Relaxed structures from a DFT study of Ta substituting for Ru at the Σ3 (112)[1-10] symmetric tilt grain boundary in CsCl-type RuAl

They can include metastable forms and reference structures, such as a clean host or a free molecule. Learned potentials proposed many of the starting structures, and made any amorphous part.

A slab (Al88Ru87Ta, net moment 6.4 μB), relaxed in r2SCAN with the first 24 atoms held:
176
Lattice="8.4373 5.1668 0 -8.4373 5.1668 0 0 0 38.54" pbc="T T F"
Al -1.054 2.571 17.3
Al 3.165 2.571 17.3
Al -1.054 7.738 17.3
Al 3.165 7.738 17.3
Ru -5.272 5.135 17.399
Ru -1.054 5.135 17.399
Ru 3.165 5.136 17.399
Ru 7.383 5.135 17.399
Al 1.055 0.956 18.665
Ru -3.163 3.521 18.657
Ru 1.055 3.522 18.657
Ru 5.274 3.521 18.657
Al -3.163 6.123 18.665
Al 1.055 6.123 18.665
Al 5.274 6.123 18.665
Ru 1.055 8.688 18.657
Ru -5.272 5.139 19.915
Ru -1.054 5.139 19.915
Ru 3.165 5.139 19.915
Ru 7.383 5.139 19.915
Al -1.054 2.576 20.02
Al 3.165 2.576 20.02
Al -1.054 7.743 20.02
Al 3.165 7.743 20.02
Al -3.165 2.477 6.499
Al 1.054 2.477 6.499
Ru -7.38 5.082 6.529
Ru -3.161 5.082 6.528
Ru 1.057 5.082 6.529
Ru 5.276 5.082 6.529
Al -3.165 7.644 6.499
Al 1.054 7.644 6.499
Ru -5.274 3.549 7.521
Ru -1.055 3.548 7.521
Ru 3.163 3.549 7.521
Ru -1.055 8.715 7.521
Al -1.052 0.948 7.648
Al -5.271 6.115 7.648
Al -1.052 6.115 7.648
Al 3.166 6.115 7.648
Ru 1.057 1.722 8.864
Al -3.163 4.295 8.901
Al 1.055 4.295 8.901
Al 5.274 4.295 8.901
Ru -3.162 6.889 8.864
Ru 1.056 6.889 8.864
Ru 5.275 6.889 8.864
Al 1.055 9.461 8.901
Al -1.053 2.616 10.022
Al 3.166 2.616 10.022
Al -1.053 7.782 10.022
Al 3.166 7.783 10.022
Ru -5.272 5.186 10.065
Ru -1.054 5.186 10.065
Ru 3.165 5.186 10.065
Ru 7.383 5.186 10.065
Al 1.056 0.852 11.297
Ru -3.163 3.433 11.286
Ru 1.055 3.433 11.286
Ru 5.274 3.433 11.286
Al -3.163 6.019 11.297
Al 1.056 6.019 11.297
Al 5.275 6.019 11.297
Ru 1.055 8.6 11.286
Ru -1.054 1.73 12.478
Al -5.273 4.315 12.492
Al -1.054 4.315 12.492
Al 3.164 4.315 12.492
Ru -5.272 6.896 12.478
Ru -1.053 6.896 12.478
Ru 3.165 6.897 12.478
Al -1.054 9.482 12.492
Al -3.163 2.566 13.734
Al 1.056 2.566 13.734
Ru -7.383 5.157 13.728
Ru -3.164 5.157 13.729
Ru 1.054 5.157 13.729
Ru 5.273 5.157 13.729
Al -3.163 7.733 13.734
Al 1.056 7.733 13.734
Al -1.056 0.875 14.908
Ru -5.273 3.45 14.921
Ru -1.054 3.45 14.921
Ru 3.165 3.45 14.921
Al -5.275 6.042 14.909
Al -1.056 6.042 14.909
Al 3.163 6.042 14.908
Ru -1.054 8.617 14.921
Al -3.164 4.267 16.141
Al 1.054 4.267 16.142
Al 5.273 4.267 16.141
Al 1.055 9.433 16.141
Ru 1.054 1.68 16.205
Ru -3.165 6.847 16.204
Ru 1.054 6.847 16.205
Ru 5.272 6.847 16.205
Ru 1.055 1.687 21.12
Ru -3.165 6.854 21.117
Ru 1.053 6.854 21.12
Ru 5.273 6.852 21.12
Al -3.164 4.275 21.182
Al 1.053 4.274 21.172
Al 5.273 4.275 21.178
Al 1.055 9.441 21.173
Al -1.058 0.875 22.401
Ru -5.277 3.456 22.398
Ru -1.051 3.456 22.399
Ru 3.163 3.456 22.391
Al -5.271 6.043 22.403
Al -1.06 6.043 22.404
Al 3.164 6.042 22.401
Ru -1.054 8.622 22.391
Al -3.164 2.576 23.578
Al 1.06 2.578 23.595
Ru -7.382 5.166 23.588
Ru -3.165 5.17 23.606
Ru 1.053 5.166 23.587
Ru 5.273 5.17 23.593
Al -3.164 7.747 23.587
Al 1.05 7.745 23.594
Ru -1.051 1.733 24.823
Al -5.283 4.319 24.831
Al -1.044 4.319 24.83
Al 3.161 4.314 24.82
Ru -5.264 6.9 24.829
Ru -1.063 6.9 24.829
Ru 3.163 6.9 24.822
Al -1.051 9.48 24.82
Al 1.06 0.845 26.02
Ru -3.162 3.439 26.018
Ru 5.275 3.441 26.041
Al 1.052 6.013 26.019
Al 5.274 6.024 26.031
Ru 1.062 3.43 26.053
Al -3.163 6.028 26.067
Ru 1.05 8.596 26.052
Ru 3.167 5.16 27.248
Ru 7.382 5.16 27.249
Al -1.077 2.597 27.256
Al 3.188 2.573 27.261
Ru -5.278 5.162 27.264
Ru -1.047 5.162 27.263
Al -1.075 7.74 27.261
Al 3.191 7.764 27.256
Ru 1.026 1.755 28.434
Al -3.162 4.269 28.423
Ru 1.087 6.923 28.433
Al 1.063 4.337 28.517
Al 5.275 4.32 28.494
Ru 5.275 6.884 28.471
Al 1.05 9.504 28.517
Ru -3.162 6.825 28.643
Al -1.053 0.865 29.63
Al -5.423 6.043 29.614
Al -0.9 6.044 29.613
Al 3.166 6.032 29.631
Ru 3.172 3.441 29.683
Ru -5.245 3.483 29.731
Ru -1.081 3.484 29.731
Ru -1.06 8.608 29.683
Al -3.162 2.611 30.89
Al 1.093 2.619 30.87
Al 1.02 7.786 30.87
Al -3.163 8.062 30.937
Ru -7.44 5.232 31.021
Ru 1.112 5.231 31.021
Ru 5.274 5.327 31.013
Ta -3.162 5.444 31.098
Ru -1.022 1.64 32.016
Al 3.195 4.23 32.041
Ru -5.092 6.705 32.013
Ru -1.232 6.706 32.012
Ru 3.134 6.809 32.017
Al -1.085 9.395 32.042
Al -5.509 4.145 32.173
Al -0.817 4.144 32.173

A slab (Al88Ru87Ta, net moment 4.9 μB), relaxed in r2SCAN with the first 24 atoms held:
176
Lattice="8.4373 5.1668 0 -8.4373 5.1668 0 0 0 38.54" pbc="T T F"
Al -1.054 2.571 17.3
Al 3.165 2.571 17.3
Al -1.054 7.738 17.3
Al 3.165 7.738 17.3
Ru -5.272 5.135 17.399
Ru -1.054 5.135 17.399
Ru 3.165 5.136 17.399
Ru 7.383 5.135 17.399
Al 1.055 0.956 18.665
Ru -3.163 3.521 18.657
Ru 1.055 3.522 18.657
Ru 5.274 3.521 18.657
Al -3.163 6.123 18.665
Al 1.055 6.123 18.665
Al 5.274 6.123 18.665
Ru 1.055 8.688 18.657
Ru -5.272 5.139 19.915
Ru -1.054 5.139 19.915
Ru 3.165 5.139 19.915
Ru 7.383 5.139 19.915
Al -1.054 2.576 20.02
Al 3.165 2.576 20.02
Al -1.054 7.743 20.02
Al 3.165 7.743 20.02
Al -3.167 8.04 6.137
Ru -7.555 5.11 6.428
Ru 1.233 5.11 6.429
Ru 5.276 5.311 6.429
Al 1.039 2.546 6.516
Al -3.165 2.717 6.535
Al 1.071 7.712 6.515
Ru -3.163 5.514 6.68
Al -5.527 5.954 7.497
Al -0.796 5.951 7.494
Ru 3.277 3.355 7.608
Ru -5.275 3.475 7.563
Ru -1.054 3.474 7.563
Ru -1.169 8.519 7.607
Al -1.085 0.868 7.659
Al 3.2 6.038 7.659
Ta -3.158 6.883 8.664
Al 1.077 4.297 8.834
Al 5.274 4.464 8.812
Al 1.034 9.464 8.832
Ru 1.026 1.719 8.866
Al -3.163 4.165 8.892
Ru 1.085 6.886 8.866
Ru 5.275 6.908 8.888
Al -1.053 2.612 10.032
Ru -5.206 5.233 9.994
Ru -1.124 5.239 9.993
Al 3.166 7.778 10.032
Al 3.047 2.628 10.1
Ru 3.165 5.169 10.07
Ru 7.383 5.169 10.07
Al -0.931 7.798 10.101
Ru 5.275 3.373 11.168
Al 1.067 0.869 11.287
Ru -3.163 3.425 11.303
Ru 1.021 3.464 11.291
Al 1.045 6.034 11.287
Al 5.274 6.001 11.297
Ru 1.091 8.632 11.292
Al -3.164 5.978 11.389
Ru -1.052 1.726 12.479
Al -5.255 4.329 12.484
Al -1.071 4.329 12.483
Al 3.173 4.304 12.487
Ru -5.273 6.898 12.49
Ru -1.052 6.898 12.49
Ru 3.164 6.893 12.479
Al -1.062 9.472 12.488
Al -3.163 2.561 13.736
Al 1.055 2.563 13.729
Ru -7.38 5.151 13.722
Ru 1.053 5.15 13.723
Ru 5.273 5.155 13.728
Al -3.163 7.737 13.712
Al 1.056 7.731 13.73
Ru -3.163 5.153 13.764
Al -1.053 0.871 14.905
Ru -5.274 3.449 14.919
Ru -1.052 3.45 14.92
Ru 3.166 3.451 14.922
Al -5.282 6.044 14.912
Al -1.048 6.044 14.913
Al 3.16 6.038 14.906
Ru -1.056 8.618 14.923
Al 1.056 4.267 16.14
Al 5.273 4.264 16.14
Al 1.054 9.434 16.139
Ru 1.053 1.68 16.207
Al -3.164 4.257 16.157
Ru -3.165 6.846 16.205
Ru 1.055 6.847 16.207
Ru 5.273 6.841 16.2
Ru 1.054 1.69 21.119
Ru -3.165 6.856 21.119
Ru 1.054 6.857 21.119
Ru 5.273 6.856 21.119
Al -3.164 4.277 21.177
Al 1.054 4.277 21.177
Al 5.273 4.276 21.177
Al 1.054 9.444 21.177
Al -1.056 0.877 22.401
Ru -5.273 3.458 22.395
Ru -1.055 3.458 22.395
Ru 3.164 3.458 22.396
Al -5.275 6.044 22.4
Al -1.056 6.044 22.4
Al 3.162 6.044 22.4
Ru -1.055 8.624 22.396
Al -3.164 2.584 23.592
Al 1.055 2.584 23.592
Ru -7.383 5.172 23.595
Ru -3.164 5.172 23.595
Ru 1.054 5.172 23.595
Ru 5.273 5.172 23.595
Al -3.164 7.75 23.592
Al 1.055 7.75 23.592
Ru -1.054 1.735 24.824
Al -5.273 4.318 24.824
Al -1.054 4.318 24.824
Al 3.164 4.318 24.824
Ru -5.273 6.902 24.824
Ru -1.054 6.902 24.823
Ru 3.165 6.902 24.824
Al -1.055 9.485 24.824
Al 1.056 0.861 26.032
Ru -3.163 3.443 26.049
Ru 1.056 3.444 26.049
Ru 5.274 3.444 26.049
Al -3.163 6.028 26.032
Al 1.056 6.028 26.032
Al 5.275 6.027 26.032
Ru 1.056 8.61 26.049
Al -1.053 2.589 27.251
Al 3.165 2.589 27.25
Ru -5.272 5.167 27.255
Ru -1.053 5.167 27.255
Ru 3.165 5.167 27.255
Ru 7.384 5.167 27.255
Al -1.053 7.756 27.25
Al 3.165 7.756 27.251
Ru 1.056 1.742 28.466
Al -3.162 4.339 28.51
Al 1.056 4.338 28.51
Al 5.275 4.338 28.51
Ru -3.163 6.909 28.466
Ru 1.056 6.909 28.466
Ru 5.274 6.909 28.466
Al 1.057 9.505 28.51
Al -1.054 0.859 29.639
Al -5.272 6.026 29.638
Al -1.054 6.026 29.638
Al 3.165 6.027 29.638
Ru -5.272 3.454 29.677
Ru -1.054 3.454 29.677
Ru 3.165 3.454 29.677
Ru -1.053 8.62 29.677
Al -3.162 2.675 30.885
Al 1.056 2.675 30.885
Al -3.163 7.842 30.885
Al 1.057 7.842 30.885
Ru -7.383 5.277 31.017
Ru -3.165 5.277 31.017
Ru 1.054 5.277 31.017
Ru 5.272 5.277 31.017
Ru -1.053 1.644 32.01
Al -5.274 4.205 32.042
Al -1.056 4.206 32.041
Al 3.163 4.205 32.042
Ru -5.272 6.81 32.009
Ru -1.053 6.811 32.009
Ru 3.165 6.81 32.009
Al -1.056 9.373 32.041
